Relaxed surfaces of BaBiO3 (Pm-3m)

Miller indices refer to the conventional cell with roughly a = 4.3 Å. A slab's termination, or an adsorbate's site, needn't be the most stable one. Unless it was free, the lattice is the bulk crystal's, which may come from another functional.

A (110) slab (5 Ba, 5 Bi and 15 O atoms), relaxed in PBEsol with the first 13 atoms held:
25
Lattice="4.3548 0 0 0 6.1586 0 0 0 31.1964" pbc="T T F"
Ba 0 0 12.519
O 0 3.079 12.519
Bi 2.177 3.079 12.519
O 2.177 1.54 14.059
O 2.177 4.619 14.059
O 0 0 15.598
Bi 2.177 0 15.598
Ba 0 3.079 15.598
O 2.177 1.54 17.138
O 2.177 4.619 17.138
Ba 0 0 18.678
O 0 3.079 18.678
Bi 2.177 3.079 18.678
O 2.177 2.433 8.635
Bi 2.177 0.516 9.357
O 0 0.091 9.492
Ba 0 3.513 9.513
O 2.177 4.538 11.046
O 2.177 1.253 11.349
O 2.177 1.253 19.848
O 2.177 4.538 20.15
O 0 0.091 21.704
Ba 0 3.513 21.684
Bi 2.177 0.516 21.84
O 2.177 2.433 22.561

A (110) slab (5 Ba, 5 Bi and 15 O atoms), relaxed in PBEsol with the first 10 atoms held:
25
Lattice="4.3548 0 0 0 6.1586 0 0 0 29.6568" pbc="T T F"
O 2.177 1.54 12.519
O 2.177 4.619 12.519
Ba 0 0 14.059
O 0 3.079 14.059
Bi 2.177 3.079 14.059
O 2.177 1.54 15.598
O 2.177 4.619 15.598
O 0 0 17.138
Bi 2.177 0 17.138
Ba 0 3.079 17.138
Bi 2.177 3.079 7.714
O 0 3.079 8.161
Ba 0 0 8.281
O 2.177 1.471 9.053
O 2.177 4.687 9.053
O 0 0 10.764
Bi 2.177 0 11.01
Ba 0 3.079 10.965
O 2.177 1.711 18.34
O 2.177 4.447 18.34
O 0 3.079 19.772
Bi 2.177 3.079 20.158
Ba 0 0 20.672
O 2.177 1.411 21.263
O 2.177 4.748 21.263

A (310) slab (16 Ba, 16 Bi and 48 O atoms), relaxed in PBEsol with the first 24 atoms held:
80
Lattice="8.7095 0 0 0 13.771 0 0 0 26.8168" pbc="T T F"
O 2.177 6.197 12.031
O 6.532 6.197 12.031
O 2.177 13.082 12.031
O 6.532 13.082 12.031
O 0 4.131 12.72
Bi 2.177 4.131 12.72
O 4.355 4.131 12.72
Bi 6.532 4.131 12.72
Ba 0 11.017 12.72
Ba 4.355 11.017 12.72
O 2.177 2.066 13.408
O 6.532 2.066 13.408
O 2.177 8.951 13.408
O 6.532 8.951 13.408
O 0 0 14.097
Bi 2.177 0 14.097
O 4.355 0 14.097
Bi 6.532 0 14.097
Ba 0 6.885 14.097
Ba 4.355 6.885 14.097
O 2.177 4.82 14.785
O 6.532 4.82 14.785
O 2.177 11.705 14.785
O 6.532 11.705 14.785
O 2.177 11.187 8.31
Bi 2.177 2.938 8.593
O 2.177 5.01 8.576
Bi 6.532 2.688 8.691
Ba 0.174 9.703 9.028
Ba 4.181 9.703 9.028
O 4.361 2.991 9.088
O 8.704 2.991 9.088
O 6.532 7.626 9.332
O 2.177 8.004 9.383
O 2.177 0.662 9.563
O 6.532 0.967 9.869
Ba 0.101 5.464 10.009
Ba 4.254 5.464 10.009
Bi 2.177 12.421 9.958
Bi 6.532 12.544 9.993
O 0.054 12.164 10.217
O 4.301 12.164 10.217
O 6.532 3.894 10.458
O 6.532 10.271 10.684
O 2.177 3.224 10.794
O 2.177 10.391 11.033
Ba 0.143 1.403 11.299
Ba 4.212 1.403 11.299
Bi 6.532 8.224 11.297
Bi 2.177 8.286 11.421
O 0.008 8.329 11.459
O 4.347 8.329 11.459
O 4.363 9.573 15.358
Bi 6.532 9.617 15.395
O 8.702 9.573 15.358
Ba 4.497 2.729 15.518
Ba 8.567 2.729 15.518
Bi 2.177 9.678 15.52
O 6.532 7.511 15.784
O 6.532 0.907 16.023
O 2.177 7.631 16.133
O 2.177 0.237 16.359
O 4.409 5.738 16.6
O 8.655 5.738 16.6
Bi 2.177 5.358 16.824
Ba 4.456 12.438 16.808
Ba 8.608 12.438 16.808
O 2.177 3.164 16.948
Bi 6.532 5.481 16.859
O 6.532 3.469 17.254
O 6.532 9.898 17.433
O 2.177 10.276 17.484
O 0.006 1.14 17.729
O 4.349 1.14 17.729
Ba 4.528 8.199 17.788
Ba 8.536 8.199 17.788
Bi 2.177 1.443 18.126
Bi 6.532 1.193 18.224
O 6.532 12.892 18.241
O 6.532 6.715 18.507

A (221) slab (16 Ba, 16 Bi and 48 O atoms), relaxed in PBEsol with the first 26 atoms held:
80
Lattice="9.7376 0 0 -3.895 11.6851 0 0 0 27.4127" pbc="T T F"
O 4.869 0 12.255
Bi -0.974 2.921 12.255
O 3.895 2.921 12.255
O 2.921 5.843 12.255
Bi -2.921 8.764 12.255
O 1.948 8.764 12.255
Ba 1.948 0.649 12.981
O 0.974 3.57 12.981
Ba 0 6.492 12.981
O -0.974 9.413 12.981
O 8.764 1.298 13.706
Bi 2.921 4.22 13.706
O 7.79 4.22 13.706
O 6.816 7.141 13.706
Bi 0.974 10.062 13.706
O 5.843 10.062 13.706
Ba 5.843 1.948 14.432
O 4.869 4.869 14.432
Ba 3.895 7.79 14.432
O 2.921 10.711 14.432
O 2.921 2.597 15.158
O 1.948 5.518 15.158
Bi 6.816 5.518 15.158
O 0.974 8.439 15.158
O 0 11.36 15.158
Bi 4.869 11.36 15.158
Bi 2.958 10.64 8.102
O 8.497 0.094 8.444
O 0.169 4.134 8.585
O -2.087 9.876 8.562
O 6.983 5.39 8.81
Ba 5.995 7.827 8.807
Ba 7.764 2.7 8.912
Bi -2.846 11.683 9.243
Bi -0.76 5.848 9.272
O 3.582 9.16 9.422
O 4.985 3.071 9.486
O 4.029 6.135 9.636
O 1.872 11.57 9.617
Ba 2.359 3.95 9.968
O 1.038 7.081 10.142
O 2.874 0.869 10.317
Ba -0.122 9.629 10.265
Bi 4.821 1.53 10.787
O -0.191 1.701 10.784
Bi 2.985 7.466 10.792
O -1.982 7.618 10.793
O -1.125 4.773 11.124
O -3.151 10.646 11.113
Ba 5.846 5.089 11.383
O 6.786 2.212 11.6
Ba 3.956 11.084 11.624
O 4.84 8.088 11.731
O -0.946 6.23 15.667
Ba -0.081 3.202 15.797
O 0.951 0.506 15.853
Ba -1.975 9.066 16.009
O 7.782 1.313 16.242
O 5.813 7.001 16.371
O 4.992 9.834 16.545
Bi 2.986 1.027 16.628
Bi 0.959 6.766 16.6
O 6.866 4.126 16.686
O 4.983 1.594 17.041
Ba 4.171 4.507 17.183
O 2.878 7.287 17.174
Ba 1.525 10.201 17.401
O -0.102 8.015 17.816
O 0.465 4.97 17.915
O -1.087 11.107 17.862
O 2.407 2.672 17.995
Bi 6.984 1.766 18.158
Bi 4.858 7.83 18.216
Ba -1.966 6.22 18.531
O 6.783 8.634 18.571
Ba 6.003 11.186 18.555
O -0.45 2.176 18.652
O 3.307 11.497 18.732
O 5.249 5.952 18.998
Bi 0.999 3.467 19.269

A (100) slab (8 Ba, 8 Bi and 24 O atoms), relaxed in PBEsol with the first 26 atoms held:
40
Lattice="4.3548 0 0 0 8.7095 0 0 0 33.2191" pbc="T T F"
O 2.177 0 12.255
O 0 2.177 12.255
Bi 2.177 2.177 12.255
O 2.177 4.355 12.255
O 0 6.532 12.255
Bi 2.177 6.532 12.255
Ba 0 0 14.432
O 2.177 2.177 14.432
Ba 0 4.355 14.432
O 2.177 6.532 14.432
O 2.177 0 16.61
O 0 2.177 16.61
Bi 2.177 2.177 16.61
O 2.177 4.355 16.61
O 0 6.532 16.61
Bi 2.177 6.532 16.61
Ba 0 0 18.787
O 2.177 2.177 18.787
Ba 0 4.355 18.787
O 2.177 6.532 18.787
O 2.177 0 20.964
O 0 2.177 20.964
Bi 2.177 2.177 20.964
O 2.177 4.355 20.964
O 0 6.532 20.964
Bi 2.177 6.532 20.964
O 0 1.822 8.109
Bi 2.177 2.243 8.063
O 2.177 4.192 8.597
Ba 0 4.678 9.903
O 2.177 1.604 10.087
O 2.177 6.682 10.201
Ba 0 0.026 10.252
O 2.177 2.327 23.018
Ba 0 4.381 22.967
O 2.177 5.959 23.132
Ba 0 0.323 23.316
O 2.177 8.547 24.622
O 0 6.177 25.11
Bi 2.177 6.598 25.156
